Relaxed structures from a DFT study of K on Ge's site in GeSi3 (P-4m2)

They can include metastable forms and reference structures, such as a clean host or a free molecule. Learned potentials proposed many of the starting structures, and made any amorphous part.

A periodic cell (Ge23KSi72, charge -2, atomic moments summing to 0.4 μB), relaxed in r2SCAN:
96
Lattice="7.7711 0 -10.9852 3.8855 11.6566 -5.4926 7.7711 3.8855 10.9852" pbc="T T T"
K 11.635 11.655 -15.359
Si 9.71 5.849 -13.72
Si 9.696 11.655 -12.378
Si 13.629 11.67 -12.365
Si 9.655 7.757 -12.327
Ge 11.634 7.781 -10.973
Ge 7.766 11.653 -10.971
Ge 11.657 11.665 -10.985
Ge 7.728 7.754 -10.924
Si 7.747 5.785 -9.578
Si 11.65 5.836 -9.573
Si 7.755 9.718 -9.584
Si 11.643 9.723 -9.571
Si 15.553 13.613 -9.58
Si 7.772 2.944 -8.874
Si 9.791 1.974 -8.177
Si 5.822 5.813 -8.229
Si 9.698 5.824 -8.244
Si 9.692 9.727 -8.236
Si 13.594 9.724 -8.24
Si 5.788 3.898 -6.851
Si 9.72 3.907 -6.871
Si 5.831 7.782 -6.927
Si 9.705 7.773 -6.907
Si 13.592 7.776 -6.904
Si 5.647 11.66 -6.925
Si 9.676 11.666 -6.89
Si 13.6 11.665 -6.891
Ge 7.664 11.662 -5.556
Ge 7.761 3.889 -5.486
Ge 11.661 3.92 -5.461
Ge 7.761 7.766 -5.495
Ge 11.647 7.78 -5.501
Ge 11.639 11.662 -5.496
Ge 15.552 11.66 -5.491
Ge 3.855 3.899 -5.44
Si 3.879 1.94 -4.097
Si 7.768 1.952 -4.076
Si 7.77 5.824 -4.073
Si 3.86 5.866 -4.093
Si 11.675 5.856 -4.075
Si 7.778 9.735 -4.119
Si 11.66 9.719 -4.089
Si 15.551 9.708 -4.092
Si 11.659 13.605 -4.089
Si 15.558 13.618 -4.105
Si 3.922 8.716 -3.367
Si 5.811 5.843 -2.757
Si 13.613 5.83 -2.758
Si 9.709 9.712 -2.757
Si 13.609 9.717 -2.753
Si 13.612 13.604 -2.758
Si 5.815 1.946 -2.743
Si 9.722 1.951 -2.744
Si 9.725 5.84 -2.741
Si 5.923 9.719 -2.687
Si 17.429 13.557 -2.673
Si 1.956 3.874 -1.444
Si 5.835 3.901 -1.412
Si 9.751 3.894 -1.395
Si 13.765 3.899 -1.447
Si 5.799 7.772 -1.403
Si 9.703 7.776 -1.387
Si 13.597 7.767 -1.422
Si 9.709 11.657 -1.417
Si 13.611 11.662 -1.409
Ge 11.764 3.888 -0.056
Ge 15.553 7.778 -0.07
Ge 3.883 3.893 -0.006
Ge 7.785 3.89 -0.003
Ge 7.755 7.746 0.026
Ge 11.662 7.777 0.001
Ge 7.789 11.659 0.021
Ge 11.658 11.657 -0.024
Si 3.885 1.929 1.378
Si 7.784 5.814 1.427
Si 11.66 5.812 1.384
Si 7.777 9.703 1.413
Si 11.66 9.726 1.403
Si 11.662 13.587 1.385
Si 5.819 1.948 2.735
Si 5.825 5.823 2.748
Si 9.728 5.822 2.747
Si 9.72 9.718 2.748
Si 9.721 13.629 2.73
Si 13.595 13.624 2.74
Si 13.526 5.861 2.813
Si 5.821 3.887 4.097
Si 9.724 3.884 4.088
Si 9.728 7.771 4.089
Si 9.707 11.681 4.06
Ge 11.656 11.66 5.431
Ge 7.774 3.885 5.486
Ge 7.772 7.777 5.47
Si 7.778 5.844 6.876
Si 9.718 5.804 8.222

A periodic cell (Ge23KSi72, atomic moments summing to 0.4 μB), relaxed in r2SCAN:
96
Lattice="7.7711 0 -10.9852 3.8855 11.6566 -5.4926 7.7711 3.8855 10.9852" pbc="T T T"
Si 9.737 7.767 -12.405
Si 9.711 11.706 -12.384
Si 13.59 11.667 -12.392
Ge 7.792 7.719 -11.001
Ge 11.669 7.763 -10.976
Ge 7.773 11.642 -10.985
Ge 11.654 11.65 -10.983
Si 7.684 1.887 -9.665
Si 7.766 5.811 -9.575
Si 11.652 5.817 -9.579
Si 7.822 9.672 -9.631
Si 11.667 9.707 -9.579
Si 15.564 13.604 -9.564
Si 9.635 1.918 -8.302
Si 9.71 5.8 -8.239
Si 9.727 9.701 -8.242
Si 13.61 9.718 -8.242
Si 6.618 11.705 -7.52
Si 9.715 3.847 -6.914
Si 5.837 3.893 -6.912
Si 5.853 7.772 -6.894
Si 9.725 7.755 -6.911
Si 13.597 7.776 -6.903
Si 9.805 11.646 -6.904
Si 13.64 11.66 -6.9
Ge 3.907 3.844 -5.52
Ge 7.777 3.873 -5.509
Ge 11.656 3.874 -5.495
Ge 7.792 7.753 -5.495
Ge 11.655 7.77 -5.5
K 4.684 10.885 -5.495
Ge 7.881 11.662 -5.495
Ge 11.721 11.654 -5.484
Ge 15.566 11.658 -5.485
Si 3.886 1.919 -4.077
Si 7.781 1.941 -4.092
Si 3.896 5.752 -4.086
Si 7.777 5.808 -4.094
Si 11.651 5.829 -4.103
Si 7.771 9.693 -4.096
Si 11.661 9.709 -4.095
Si 15.536 9.714 -4.088
Si 11.649 13.596 -4.086
Si 15.507 13.617 -4.111
Si 3.829 8.935 -3.502
Si 9.716 5.826 -2.751
Si 5.841 1.937 -2.742
Si 9.725 1.949 -2.743
Si 5.839 5.813 -2.746
Si 13.573 5.834 -2.738
Si 5.879 9.659 -2.654
Si 9.716 9.715 -2.746
Si 13.592 9.725 -2.743
Si 13.586 13.604 -2.74
Si 17.38 13.639 -2.696
Si 1.921 3.918 -1.378
Si 5.838 3.877 -1.401
Si 9.712 3.891 -1.399
Si 9.72 7.766 -1.405
Si 13.596 7.787 -1.413
Si 9.704 11.66 -1.408
Si 13.603 11.662 -1.398
Si 13.657 3.981 -1.316
Si 5.875 7.714 -1.344
Ge 3.885 3.883 -0.01
Ge 7.773 3.881 0.007
Ge 11.664 3.911 -0.012
Ge 7.815 7.742 0.044
Ge 11.66 7.776 0
Ge 15.514 7.757 0.014
Ge 7.769 11.661 0.003
Ge 11.65 11.669 -0.002
Si 3.855 1.947 1.399
Si 7.78 5.804 1.432
Si 11.637 5.835 1.41
Si 7.78 9.713 1.404
Si 11.653 9.725 1.397
Si 11.633 13.612 1.407
Si 5.81 1.941 2.739
Si 5.825 5.827 2.749
Si 13.595 5.855 2.723
Si 9.72 9.732 2.75
Si 13.595 9.718 2.739
Si 13.635 13.545 2.655
Si 9.714 5.835 2.765
Si 9.723 13.689 2.805
Si 5.827 3.883 4.087
Si 9.72 3.889 4.092
Si 9.714 7.784 4.093
Si 9.713 11.69 4.077
Ge 7.775 3.888 5.488
Ge 7.765 7.78 5.486
Ge 11.652 11.561 5.471
Si 7.727 5.837 6.879
Si 9.674 5.934 8.189
Si 9.718 9.712 8.224

A periodic cell (Ge23KSi72, charge -1, atomic moments summing to 0.9 μB), relaxed in r2SCAN:
96
Lattice="7.7711 0 -10.9852 3.8855 11.6566 -5.4926 7.7711 3.8855 10.9852" pbc="T T T"
Si 9.724 11.68 -12.398
Si 13.58 11.67 -12.411
Si 9.682 7.742 -12.34
Ge 7.781 3.871 -10.975
Ge 11.662 7.766 -10.985
Ge 11.655 11.647 -10.986
Si 7.86 1.882 -9.667
Si 7.762 5.807 -9.569
Si 11.662 5.83 -9.577
Si 7.747 9.726 -9.576
Si 11.653 9.709 -9.577
Si 15.51 13.573 -9.63
Si 5.91 1.935 -8.299
Si 9.716 1.953 -8.259
Si 9.697 9.724 -8.253
Si 5.826 5.816 -8.23
Si 9.711 5.827 -8.246
Si 13.606 9.705 -8.247
Si 5.822 9.796 -8.195
Si 13.597 13.588 -8.246
Si 5.839 3.859 -6.908
Si 9.725 3.888 -6.906
Si 5.848 7.797 -6.921
Si 9.702 7.785 -6.923
Si 13.596 7.774 -6.903
Si 9.717 11.663 -6.896
Si 13.591 11.652 -6.904
Si 5.783 11.734 -6.808
K 18.576 14.843 -5.604
Ge 7.78 3.884 -5.501
Ge 11.662 3.887 -5.507
Ge 7.776 7.767 -5.499
Ge 11.636 7.768 -5.53
Ge 11.659 11.65 -5.492
Ge 15.533 11.645 -5.498
Ge 7.768 11.671 -5.501
Si 3.882 1.923 -4.09
Si 7.771 1.943 -4.093
Si 3.89 5.776 -4.1
Si 7.781 5.831 -4.088
Si 11.672 5.836 -4.093
Si 7.801 9.723 -4.109
Si 11.668 9.702 -4.105
Si 15.545 9.708 -4.088
Si 11.655 13.596 -4.09
Si 15.53 13.589 -4.085
Si 3.913 8.971 -3.555
Si 5.825 1.942 -2.753
Si 1.95 5.833 -2.754
Si 5.832 5.829 -2.755
Si 9.725 5.819 -2.753
Si 13.627 5.888 -2.778
Si 9.736 9.703 -2.754
Si 13.6 9.709 -2.75
Si 1.955 1.936 -2.732
Si 5.915 9.708 -2.705
Si 9.726 13.591 -2.745
Si 13.593 13.594 -2.743
Si 17.424 13.57 -2.67
Si 12.58 3.906 -2.144
Si 1.932 3.899 -1.411
Si 5.795 3.891 -1.412
Si 9.66 3.88 -1.409
Si 5.86 7.76 -1.378
Si 9.713 7.763 -1.409
Si 13.613 7.783 -1.389
Si 9.71 11.65 -1.41
Si 13.595 11.653 -1.405
Ge 3.867 3.888 -0.005
Ge 7.723 3.874 -0.007
Ge 11.554 3.891 0.028
Ge 7.797 7.735 0.028
Ge 11.657 7.769 -0.008
Ge 7.744 11.629 -0.044
Ge 15.51 11.64 0.043
Ge 11.655 11.66 0
Ge 15.545 15.533 -0.01
Si 3.903 1.949 1.41
Si 7.784 5.805 1.419
Si 11.685 5.839 1.415
Si 7.771 9.708 1.394
Si 11.662 9.717 1.402
Si 11.671 13.607 1.413
Si 5.839 5.827 2.746
Si 9.731 5.813 2.746
Si 9.716 9.702 2.734
Si 9.675 13.53 2.653
Si 5.83 3.886 4.08
Si 9.717 3.884 4.092
Si 9.711 7.761 4.082
Si 9.697 11.649 4.073
Ge 11.666 11.565 5.44
Ge 7.768 3.885 5.491
Ge 11.66 7.722 5.48
Ge 7.771 7.765 5.485
Si 7.796 5.834 6.896

A periodic cell (Ge11KSi36, charge +1), relaxed in r2SCAN:
48
Lattice="-3.8855 -7.7711 -5.4926 3.8855 -7.7711 5.4926 -7.7711 3.8855 5.4926" pbc="T T T"
Si -1.913 -9.736 -2.657
Si -1.901 -5.821 -2.651
Si -5.823 -5.811 -2.625
Si -1.96 -11.705 -1.361
Si -1.918 -7.775 -1.356
Si -5.809 -7.767 -1.321
Si -5.772 -3.866 -1.296
Si -1.944 -3.861 -1.336
Ge -0.023 -11.79 0.022
Ge -3.885 -11.633 0.038
Ge -7.76 -7.781 0.044
Ge -3.842 -7.734 0.04
Ge 0.002 -3.782 0.023
Ge -7.717 -3.902 0.106
Ge -3.842 -3.856 0.092
Si -0.02 -9.75 1.435
Si -3.834 -9.685 1.414
Si -0.031 -5.82 1.42
Si -7.782 -1.918 1.449
Si -7.78 -5.872 1.46
Si -3.876 -5.818 1.463
Si -3.869 -1.913 1.465
Si 0.012 -13.568 1.615
Si 0.01 -1.988 1.594
Si -5.799 -9.691 2.707
Si -1.932 -9.721 2.819
Si -5.835 -5.863 2.788
Si -1.94 -5.832 2.809
Si -5.832 -1.962 2.776
Si -1.955 -1.932 2.84
Si 0.906 -7.786 3.341
Si -5.15 -11.722 3.636
Si -5.849 -7.815 4.136
Si -5.83 -3.909 4.099
Si -1.945 -3.895 4.146
Si -5.823 -0.041 4.144
Si -1.94 -7.771 4.153
Ge -3.907 -7.8 5.505
Ge -7.751 -3.896 5.518
Ge -3.898 -3.909 5.51
Ge -0.001 -7.732 5.568
Si -3.906 -5.861 6.883
Si -3.891 -1.971 6.896
Si 0.034 -5.755 6.976
Si -5.839 -5.919 8.192
Si -1.967 -5.942 8.226
Si -5.857 -1.873 8.166
K -4.126 -3.857 10.123

A periodic cell (Ge11KSi36, charge +1), relaxed in r2SCAN:
48
Lattice="-3.8855 -7.7711 -5.4926 3.8855 -7.7711 5.4926 -7.7711 3.8855 5.4926" pbc="T T T"
Si -3.858 -5.941 -3.931
Si -5.768 -5.787 -2.633
Si -1.919 -11.69 -1.42
Si -1.872 -7.756 -1.4
Si -1.912 -3.837 -1.38
Si -5.795 -7.745 -1.348
Si -5.72 -3.833 -1.324
Ge -3.839 -11.566 -0.032
Ge -3.806 -7.655 -0.026
Ge -7.705 -3.933 -0.006
Ge -3.804 -3.784 0.059
Si -3.776 -9.603 1.319
Si -0.006 -9.815 1.366
Si -7.77 -5.869 1.398
Si 0.003 -5.853 1.415
Si -3.854 -5.765 1.419
Si -7.777 -1.955 1.37
Si -3.853 -1.843 1.448
Si 0.025 -1.866 1.522
Si -5.724 -9.761 2.593
Si -5.826 -5.907 2.731
Si -5.836 -2.017 2.726
Si -1.904 -9.704 2.765
Si -9.666 -5.826 2.781
Si -1.921 -5.821 2.77
Si -9.648 -1.928 2.788
Si -1.927 -1.899 2.803
Si -4.991 -11.856 3.397
Si 0.997 -7.729 3.407
Si -5.831 -7.897 4.056
Si -1.924 -7.75 4.113
Si -5.816 -3.962 4.054
Si -1.904 -3.877 4.089
Si -5.83 -0.116 4.117
Ge -3.902 -7.836 5.431
Ge -3.867 -3.926 5.44
Ge -7.762 -7.971 5.469
Ge -7.724 -3.925 5.492
Ge -3.869 -0.019 5.49
Ge -7.756 0.129 5.506
Ge -0.025 -7.61 5.587
Si -3.928 -5.891 6.802
Si -3.847 -1.99 6.83
Si 0.025 -5.548 7.088
Si -5.8 -1.862 8.122
Si -2.051 -6.056 8.193
Si -5.84 -5.885 8.154
K -3.925 -3.825 9.944

A periodic cell (Ge11KSi36, charge +1), relaxed in r2SCAN:
48
Lattice="-3.8855 -7.7711 -5.4926 3.8855 -7.7711 5.4926 -7.7711 3.8855 5.4926" pbc="T T T"
Si -5.839 -5.862 -2.7
Si -1.98 -11.732 -1.387
Si -5.808 -7.813 -1.388
Si -1.93 -7.807 -1.395
Si -5.798 -3.912 -1.367
Si -1.947 -3.886 -1.382
Ge -3.86 -7.795 0
Ge -3.857 -3.915 0.026
Ge -7.731 -3.924 0.061
Si -0.024 -9.76 1.396
Si -3.875 -9.739 1.393
Si -7.762 -5.894 1.412
Si -3.878 -5.864 1.407
Si -0.026 -5.846 1.375
Si -3.873 -1.969 1.397
Si -7.763 -1.95 1.41
Si 0.039 -13.421 1.617
Si 0.038 -2.186 1.6
Si -5.833 -9.71 2.707
Si -5.824 -5.874 2.742
Si -5.816 -1.973 2.732
Si -1.953 -9.759 2.764
Si -9.659 -5.883 2.802
Si -1.945 -5.866 2.754
Si -9.648 -1.961 2.812
Si -1.957 -1.981 2.775
Si 0.837 -7.807 3.238
Si -5.425 -11.706 3.814
Si -5.847 -7.808 4.089
Si -1.976 -7.809 4.096
Si -5.829 -3.919 4.053
Si -1.962 -3.935 4.105
Si -5.801 -0.046 4.08
K 3.321 -7.787 4.911
Ge -7.797 -7.879 5.448
Ge -7.755 0.037 5.44
Ge -3.921 -7.818 5.479
Ge -0.045 -7.801 5.497
Ge -7.751 -3.915 5.47
Ge -3.909 -3.933 5.483
Ge -0.025 -3.913 5.503
Ge -3.867 -0.038 5.489
Si -3.898 -5.879 6.861
Si 0.022 -5.85 6.889
Si -3.899 -1.989 6.865
Si -5.86 -1.899 8.136
Si -5.844 -5.935 8.152
Si -1.945 -5.915 8.195

A periodic cell (Ge11KSi36, charge -2, atomic moments summing to 0.4 μB), relaxed in r2SCAN:
48
Lattice="-3.8855 -7.7711 -5.4926 3.8855 -7.7711 5.4926 -7.7711 3.8855 5.4926" pbc="T T T"
Si -5.752 -5.792 -2.743
Si -1.962 -11.623 -1.458
Si -5.781 -7.719 -1.385
Si -1.871 -7.725 -1.397
Si -5.805 -3.854 -1.398
Si -1.912 -3.856 -1.383
Ge -3.855 -11.642 0.012
Ge -3.816 -7.752 0.011
Ge -7.731 -7.742 0.012
Ge -3.856 -3.867 0.017
Ge -7.786 -3.845 -0.047
K -0.797 -0.641 0.126
Si 0.062 -5.79 1.339
Si -3.838 -9.701 1.408
Si 0.044 -9.745 1.379
Si -7.73 -5.772 1.38
Si -3.827 -5.814 1.418
Si -7.735 -1.924 1.394
Si -3.861 -1.916 1.414
Si 0.102 -13.53 1.459
Si 0.045 -2.898 2.13
Si -1.882 -9.705 2.744
Si -5.792 -5.797 2.743
Si -1.857 -5.813 2.739
Si -5.795 -1.899 2.746
Si -5.764 -9.713 2.765
Si -9.618 -5.763 2.777
Si -9.64 -1.901 2.784
Si -1.974 -1.938 2.856
Si 1.027 -7.744 3.369
Si -5.755 0.076 4.039
Si -5.836 -7.75 4.077
Si -1.967 -7.756 4.074
Si -5.786 -3.852 4.072
Si -1.934 -3.902 4.127
Si -5.942 -11.575 4.174
Ge -7.712 0.046 5.422
Ge -7.796 -7.837 5.453
Ge -3.904 -7.75 5.487
Ge -0.06 -7.74 5.51
Ge -7.701 -3.894 5.498
Ge -3.874 -3.902 5.536
Si -3.845 -5.839 6.93
Si 0.044 -5.793 6.92
Si -3.822 -1.927 6.896
Si -5.81 -5.882 8.209
Si -5.789 -1.856 8.167
Si -1.878 -5.707 8.267

A periodic cell (Ge23KSi72, charge -2, atomic moments summing to 0.4 μB), relaxed in r2SCAN:
96
Lattice="7.7711 0 -10.9852 3.8855 11.6566 -5.4926 7.7711 3.8855 10.9852" pbc="T T T"
Si 9.686 7.757 -12.355
Si 9.712 11.682 -12.412
Si 13.582 11.67 -12.442
Ge 7.783 3.887 -10.982
Ge 11.661 7.778 -10.991
Ge 11.656 11.651 -11.008
Si 7.855 1.895 -9.678
Si 7.757 5.813 -9.57
Si 11.662 5.836 -9.587
Si 7.744 9.715 -9.583
Si 11.654 9.716 -9.585
Si 15.524 13.588 -9.628
Si 5.908 1.952 -8.299
Si 9.714 1.971 -8.265
Si 9.712 5.846 -8.25
Si 9.696 9.736 -8.262
Si 13.608 9.718 -8.254
Si 5.827 9.801 -8.196
Si 5.83 3.872 -6.912
Si 9.724 3.903 -6.914
Si 5.844 7.799 -6.93
Si 9.697 7.8 -6.927
Si 13.588 7.781 -6.908
Si 9.715 11.672 -6.907
Si 13.597 11.665 -6.916
Si 5.75 11.743 -6.808
Ge 3.892 3.843 -5.503
Ge 7.778 3.891 -5.508
Ge 11.661 3.898 -5.508
Ge 7.769 7.779 -5.501
Ge 11.628 7.772 -5.526
Ge 7.758 11.682 -5.525
Ge 11.66 11.659 -5.503
Ge 15.538 11.655 -5.502
K 18.607 14.749 -5.487
Si 3.884 1.919 -4.103
Si 7.773 1.939 -4.106
Si 3.887 5.807 -4.112
Si 7.777 5.831 -4.093
Si 11.677 5.836 -4.091
Si 7.785 9.741 -4.119
Si 11.658 9.709 -4.11
Si 15.546 9.71 -4.094
Si 11.646 13.605 -4.105
Si 15.525 13.594 -4.081
Si 3.886 8.712 -3.407
Si 5.827 1.951 -2.764
Si 9.716 1.952 -2.762
Si 5.825 5.842 -2.764
Si 9.725 5.834 -2.756
Si 13.629 5.896 -2.776
Si 5.87 9.733 -2.761
Si 9.719 9.715 -2.761
Si 13.598 9.722 -2.757
Si 1.964 1.94 -2.741
Si 13.582 13.602 -2.749
Si 17.422 13.575 -2.677
Si 12.61 3.905 -2.127
Si 1.928 3.904 -1.43
Si 5.796 3.898 -1.424
Si 9.672 3.892 -1.412
Si 5.828 7.791 -1.428
Si 9.697 7.773 -1.41
Si 13.617 7.793 -1.398
Si 9.698 11.653 -1.414
Si 13.591 11.658 -1.405
Ge 3.863 3.894 -0.014
Ge 7.722 3.888 -0.018
Ge 11.564 3.9 0.032
Ge 7.762 7.739 0.008
Ge 11.652 7.77 -0.02
Ge 7.73 11.643 -0.049
Ge 15.512 11.633 0.035
Ge 11.648 11.662 -0.008
Ge 15.545 15.529 -0.01
Si 3.897 1.949 1.397
Si 7.782 5.81 1.409
Si 11.681 5.844 1.415
Si 7.767 9.706 1.369
Si 11.657 9.713 1.391
Si 11.681 13.605 1.403
Si 5.833 1.944 2.742
Si 5.837 5.835 2.742
Si 9.724 5.822 2.744
Si 9.704 9.704 2.719
Si 13.595 9.711 2.747
Si 9.692 13.543 2.656
Si 5.83 3.89 4.076
Si 9.717 3.886 4.088
Si 9.718 7.767 4.077
Si 9.7 11.644 4.053
Ge 11.662 11.574 5.418
Ge 7.768 3.895 5.491
Ge 7.77 7.775 5.475
Si 7.801 5.844 6.894
Si 9.721 9.733 8.226

A periodic cell (Ge11KSi36, charge -2, atomic moments summing to 0.4 μB), relaxed in r2SCAN:
48
Lattice="-3.8855 -7.7711 -5.4926 3.8855 -7.7711 5.4926 -7.7711 3.8855 5.4926" pbc="T T T"
Si -5.82 -5.748 -2.727
Si -2.002 -5.73 -2.705
Si -1.903 -9.737 -2.607
Si -1.965 -11.707 -1.362
Si -5.846 -7.696 -1.409
Si -1.928 -7.704 -1.421
Si -5.87 -3.837 -1.377
Si -1.96 -3.812 -1.376
Ge -3.914 -11.647 0.043
Ge -0.01 -7.812 0.011
Ge -7.803 -7.721 -0.011
Ge -3.872 -7.719 -0.031
Ge -0.033 -3.932 0.015
Ge -7.818 -3.804 0.024
Ge -3.904 -3.843 0.022
Ge -0.045 -11.763 0.066
Si -0.02 -13.661 1.449
Si -0.015 -9.78 1.359
Si -3.874 -9.651 1.367
Si -0.025 -5.862 1.386
Si -7.824 -5.784 1.409
Si -3.899 -5.801 1.407
Si -7.845 -1.867 1.428
Si -3.894 -1.883 1.382
Si -0.019 -3.046 2.259
Si -5.839 -9.567 2.638
Si -1.943 -9.686 2.746
Si 1.875 -9.669 2.746
Si -5.858 -5.776 2.748
Si 1.892 -5.834 2.741
Si -5.851 -1.884 2.727
Si -1.95 -5.821 2.756
Si -2.004 -1.897 2.8
Si -5.6 -11.542 3.78
Si -1.947 -7.753 4.093
Si -5.898 -7.724 4.104
Si 2.081 -7.742 4.05
Si -1.958 -3.867 4.097
Si -5.844 -3.834 4.085
Si -5.867 0.06 4.075
Ge 0.082 -7.744 5.412
Ge -3.918 -7.734 5.47
Ge -3.91 -3.879 5.516
K -7.355 3.018 5.884
Si -3.955 -5.821 6.901
Si 0.022 -5.842 6.884
Si -3.952 -1.897 6.868
Si -1.948 -5.81 8.162

A periodic cell (Ge23KSi72, atomic moments summing to 0.5 μB), relaxed in r2SCAN:
96
Lattice="7.7711 0 -10.9852 3.8855 11.6566 -5.4926 7.7711 3.8855 10.9852" pbc="T T T"
K 11.649 11.738 -15.383
Si 9.712 11.672 -12.367
Si 13.571 11.656 -12.37
Si 9.691 7.733 -12.329
Ge 11.647 7.764 -10.954
Ge 11.642 11.663 -10.955
Ge 7.75 7.763 -10.937
Si 7.771 5.762 -9.565
Si 11.65 5.825 -9.561
Si 7.767 9.727 -9.578
Si 11.641 9.717 -9.56
Si 15.536 13.598 -9.579
Si 7.769 2.889 -8.979
Si 9.773 1.999 -8.156
Si 9.712 5.82 -8.224
Si 9.692 9.72 -8.226
Si 13.589 9.716 -8.23
Si 13.605 13.599 -8.223
Si 5.857 7.788 -6.94
Si 9.704 7.775 -6.894
Si 13.587 7.772 -6.897
Si 5.641 11.644 -6.932
Si 9.654 11.654 -6.868
Si 13.571 11.659 -6.881
Si 5.769 3.936 -6.803
Si 9.726 3.926 -6.822
Ge 7.753 3.89 -5.456
Ge 7.762 7.758 -5.491
Ge 11.647 7.773 -5.493
Ge 7.634 11.654 -5.532
Ge 11.616 11.658 -5.486
Ge 15.527 11.65 -5.492
Ge 3.839 3.895 -5.421
Ge 11.673 3.904 -5.444
Si 3.872 1.93 -4.065
Si 7.761 1.952 -4.05
Si 7.77 5.835 -4.06
Si 3.878 5.865 -4.061
Si 11.667 5.852 -4.069
Si 7.742 9.717 -4.111
Si 11.639 9.718 -4.089
Si 15.537 9.712 -4.088
Si 11.649 13.605 -4.083
Si 15.533 13.615 -4.119
Si 3.852 8.915 -3.576
Si 13.615 5.81 -2.762
Si 9.686 9.71 -2.756
Si 13.588 9.715 -2.754
Si 13.6 13.6 -2.755
Si 5.809 1.928 -2.722
Si 5.827 5.824 -2.724
Si 9.722 5.828 -2.733
Si 5.869 9.651 -2.667
Si 17.479 9.722 -2.744
Si 17.401 13.57 -2.684
Si 1.977 3.867 -1.451
Si 13.769 3.877 -1.452
Si 5.835 3.88 -1.389
Si 9.753 3.891 -1.385
Si 9.705 7.774 -1.395
Si 13.571 7.762 -1.433
Si 9.698 11.651 -1.414
Si 13.611 11.66 -1.407
Si 5.849 7.726 -1.325
Ge 11.776 3.887 -0.055
Ge 15.552 7.793 -0.119
Ge 3.882 3.888 0.002
Ge 7.793 3.883 0.003
Ge 11.655 7.783 0
Ge 7.762 11.649 -0.005
Ge 11.653 11.65 -0.029
Ge 7.796 7.748 0.053
Si 3.865 1.936 1.389
Si 7.786 5.808 1.436
Si 11.671 5.825 1.381
Si 7.763 9.713 1.416
Si 11.654 9.729 1.403
Si 11.651 13.582 1.376
Si 5.809 1.936 2.737
Si 9.71 9.713 2.743
Si 9.714 13.606 2.718
Si 13.588 13.621 2.717
Si 5.827 5.817 2.756
Si 9.742 5.818 2.752
Si 13.531 5.9 2.831
Si 13.587 9.697 2.756
Si 5.815 3.878 4.093
Si 9.715 3.883 4.091
Si 9.716 7.775 4.091
Si 9.674 11.67 4.062
Ge 11.653 11.608 5.386
Ge 7.764 3.879 5.483
Ge 11.644 3.886 5.501
Ge 7.765 7.78 5.472
Si 7.77 5.844 6.866
Si 9.696 5.791 8.22

A periodic cell (Ge11KSi36, atomic moments summing to 0.4 μB), relaxed in r2SCAN:
48
Lattice="-3.8855 -7.7711 -5.4926 3.8855 -7.7711 5.4926 -7.7711 3.8855 5.4926" pbc="T T T"
K -4.277 -7.844 -4.74
Si -5.849 -5.794 -2.659
Si -1.94 -11.709 -1.405
Si -5.772 -7.789 -1.383
Si -1.898 -7.78 -1.398
Si -1.931 -3.871 -1.382
Si -5.851 -3.866 -1.331
Ge -3.86 -11.673 0.018
Ge -7.739 -7.794 -0.004
Ge -3.825 -7.788 0.009
Ge -7.847 -3.885 -0.02
Ge -3.865 -3.911 0.02
Si 0.017 -9.787 1.336
Si 0.022 -5.775 1.344
Si -3.848 -9.726 1.401
Si -7.736 -5.835 1.373
Si -3.843 -5.85 1.411
Si -3.84 -1.967 1.39
Si -7.739 -1.949 1.377
Si 0.053 -12.925 1.872
Si 0.048 -2.741 1.934
Si -5.775 -9.783 2.741
Si -1.898 -9.754 2.738
Si -5.8 -5.848 2.733
Si -1.894 -5.839 2.746
Si -5.792 -1.957 2.729
Si -9.608 -5.864 2.806
Si -1.974 -2.021 2.847
Si -9.6 -1.925 2.81
Si 1.708 -7.804 3.774
Si -5.776 -7.817 4.034
Si -5.753 0.007 4.031
Si -5.945 -11.676 4.105
Si -1.904 -7.802 4.062
Si -5.797 -3.903 4.074
Si -1.959 -3.957 4.164
Ge -7.739 -7.833 5.386
Ge -7.719 0.048 5.381
Ge -3.856 -7.791 5.461
Ge 0.043 -7.795 5.47
Ge -7.722 -3.895 5.498
Ge -3.901 -3.933 5.54
Si -3.834 -5.885 6.893
Si 0.046 -5.851 6.877
Si -3.832 -1.964 6.886
Si -5.818 -5.926 8.146
Si -1.877 -5.798 8.234
Si -5.814 -1.911 8.154
